Relaxed structures: P63/mmc Mg(10-11) on Pm-3m TiTc(110)

5 cells of Mg(10-11) on 7 of TiTc(110), with [1-10-1] along [1-1-2]; the film is strained by +2.2% and −0.4% in the plane and −0.7% along its normal. The learned potential PET-MAD placed the film on the substrate, for up to three pairs of terminations. DFT then relaxed up to 6 Å on each side of the interface, with the rest of the substrate held and the rest of the film rigid, and the same atoms of each slab alone.

The interface (Mg50Tc42Ti42), relaxed in r2SCAN+rVV10:
134
Lattice="-6.1761 4.3672 0 -9.2641 -8.7343 0 0 0 38.4" pbc="T T F"
Ti -9.262 -6.556 7.735
Tc -13.894 -4.369 7.674
Tc -10.806 -4.369 7.674
Tc -7.718 -4.369 7.674
Ti -12.35 -2.189 7.735
Ti -9.262 -2.189 7.735
Ti -6.174 -2.189 7.735
Ti -3.086 -2.189 7.735
Tc -10.806 -0.002 7.674
Tc -7.718 -0.002 7.674
Tc -4.63 -0.002 7.674
Tc -1.542 -0.002 7.674
Ti -6.174 2.178 7.735
Ti -3.086 2.178 7.735
Tc -10.805 -6.552 9.803
Tc -7.717 -6.552 9.803
Ti -15.436 -4.368 9.822
Ti -12.348 -4.368 9.822
Ti -9.26 -4.368 9.822
Ti -6.172 -4.368 9.822
Tc -10.805 -2.185 9.803
Tc -7.717 -2.185 9.803
Tc -4.629 -2.185 9.803
Ti -9.26 -0.001 9.822
Ti -6.172 -0.001 9.822
Ti -3.084 -0.001 9.822
Tc -7.717 2.183 9.803
Tc -4.629 2.183 9.803
Ti -9.266 -6.551 11.982
Tc -13.896 -4.368 11.979
Tc -10.808 -4.368 11.979
Tc -7.72 -4.368 11.979
Tc -4.632 -4.368 11.979
Ti -12.354 -2.184 11.982
Ti -9.266 -2.184 11.982
Ti -6.178 -2.184 11.982
Ti -3.09 -2.184 11.982
Tc -7.72 -0.001 11.979
Tc -4.632 -0.001 11.979
Tc -1.544 -0.001 11.979
Ti -6.178 2.183 11.982
Ti -3.09 2.183 11.982
Tc -7.725 -6.531 14.15
Ti -12.355 -4.351 14.118
Ti -6.172 -4.355 14.128
Ti -9.261 -4.345 14.13
Ti -9.264 -0.014 14.13
Ti -6.176 -0.018 14.131
Ti -3.086 -0.012 14.12
Ti -0.001 0.001 14.123
Tc -10.806 -6.542 14.152
Tc -10.803 -2.171 14.153
Tc -7.718 -2.182 14.17
Tc -4.634 -2.195 14.153
Tc -7.714 2.167 14.152
Tc -4.634 2.179 14.154
Ti -12.351 -6.549 16.253
Ti -9.28 -6.522 16.286
Tc -13.914 -4.338 16.303
Tc -10.842 -4.339 16.322
Ti -9.261 -2.16 16.345
Ti -6.17 -2.203 16.339
Ti -3.065 -2.242 16.268
Ti -12.365 -2.118 16.268
Tc -4.598 -0.018 16.327
Tc -1.526 -0.017 16.307
Ti -6.156 2.162 16.297
Tc -7.737 -4.344 16.355
Tc -10.802 -0.004 16.359
Tc -7.692 -0.024 16.355
Ti -9.426 -4.348 18.347
Ti -12.485 -4.113 18.312
Ti -2.958 -0.231 18.335
Ti -9.265 -8.707 18.353
Ti -6.242 -4.399 18.432
Ti -9.178 0.029 18.431
Ti -6.015 -0.031 18.377
Tc -7.935 -6.489 18.549
Tc -4.565 -2.207 18.535
Tc -7.489 2.135 18.521
Tc -11.1 -6.56 18.572
Tc -10.838 -2.161 18.601
Tc -4.311 2.2 18.565
Tc -7.718 -2.177 18.714
Mg -2.836 -2.228 20.801
Mg -5.869 2.825 20.814
Mg -9.581 -7.11 20.935
Mg -11.749 -5.015 20.889
Mg -8.499 -4.063 20.949
Mg -5.769 -2.9 20.892
Mg -12.642 -2.045 20.919
Mg -3.618 0.802 21.026
Mg -9.731 -1.216 21.06
Mg -6.915 -0.098 21.093
Mg -13.873 -4.12 23.183
Mg -1.539 -0.565 23.19
Mg -10.778 -3.253 23.253
Mg -7.713 -2.301 23.305
Mg -4.635 -1.389 23.263
Mg -5.515 -4.579 23.547
Mg -11.658 -6.341 23.637
Mg -8.575 -5.494 23.621
Mg -8.634 0.71 23.61
Mg -5.521 1.557 23.618
Mg -9.657 -7.661 25.676
Mg -12.746 -2.42 25.676
Mg -9.657 -1.547 25.676
Mg -6.569 -0.673 25.676
Mg -3.481 0.2 25.676
Mg -13.57 -5.482 26.096
Mg -10.482 -4.609 26.096
Mg -7.394 -3.735 26.096
Mg -4.306 -2.862 26.096
Mg -7.394 2.379 26.096
Mg -11.544 -6.846 28.058
Mg -8.456 -5.973 28.058
Mg -11.544 -0.732 28.058
Mg -8.456 0.141 28.058
Mg -5.368 1.015 28.058
Mg -12.362 -3.794 28.511
Mg -9.274 -2.921 28.511
Mg -6.186 -2.047 28.511
Mg -3.098 -1.174 28.511
Mg -6.186 4.067 28.511
Mg -10.343 -5.171 30.499
Mg -7.255 -4.298 30.499
Mg -4.167 -3.424 30.499
Mg -7.255 1.817 30.499
Mg -4.167 2.69 30.499
Mg -8.069 -7.322 30.872
Mg -11.157 -2.081 30.872
Mg -8.069 -1.208 30.872
Mg -4.981 -0.334 30.872
Mg -1.892 0.539 30.872

The strained slab of P63/mmc Mg(10-11) alone (Mg50), relaxed in r2SCAN+rVV10:
50
Lattice="-6.1761 4.3672 0 -9.2641 -8.7343 0 0 0 23.04" pbc="T T F"
Mg -12.019 -4.893 6.38
Mg -8.931 -4.019 6.38
Mg -5.843 -3.146 6.38
Mg -2.755 -2.273 6.38
Mg -5.843 2.968 6.38
Mg -9.736 -7.043 6.76
Mg -6.648 -6.169 6.76
Mg -9.736 -0.929 6.76
Mg -6.648 -0.055 6.76
Mg -3.56 0.818 6.76
Mg -13.897 -4.051 8.797
Mg -10.809 -3.178 8.797
Mg -7.721 -2.304 8.797
Mg -4.633 -1.431 8.797
Mg -1.545 -0.558 8.797
Mg -11.629 -6.251 9.245
Mg -8.541 -5.377 9.245
Mg -5.453 -4.504 9.245
Mg -8.541 0.737 9.245
Mg -5.453 1.61 9.245
Mg -9.617 -7.637 11.309
Mg -12.705 -2.397 11.309
Mg -9.617 -1.523 11.309
Mg -6.529 -0.65 11.309
Mg -3.441 0.224 11.309
Mg -13.529 -5.459 11.729
Mg -10.441 -4.585 11.729
Mg -7.353 -3.712 11.729
Mg -4.265 -2.839 11.729
Mg -7.353 2.402 11.729
Mg -11.504 -6.823 13.691
Mg -8.415 -5.949 13.691
Mg -11.504 -0.709 13.691
Mg -8.415 0.165 13.691
Mg -5.327 1.038 13.691
Mg -12.321 -3.771 14.144
Mg -9.233 -2.897 14.144
Mg -6.145 -2.024 14.144
Mg -3.057 -1.151 14.144
Mg -6.145 4.09 14.144
Mg -10.302 -5.147 16.132
Mg -7.214 -4.274 16.132
Mg -4.126 -3.401 16.132
Mg -7.214 1.84 16.132
Mg -4.126 2.713 16.132
Mg -8.028 -7.298 16.505
Mg -11.116 -2.058 16.505
Mg -8.028 -1.184 16.505
Mg -4.94 -0.311 16.505
Mg -1.852 0.562 16.505
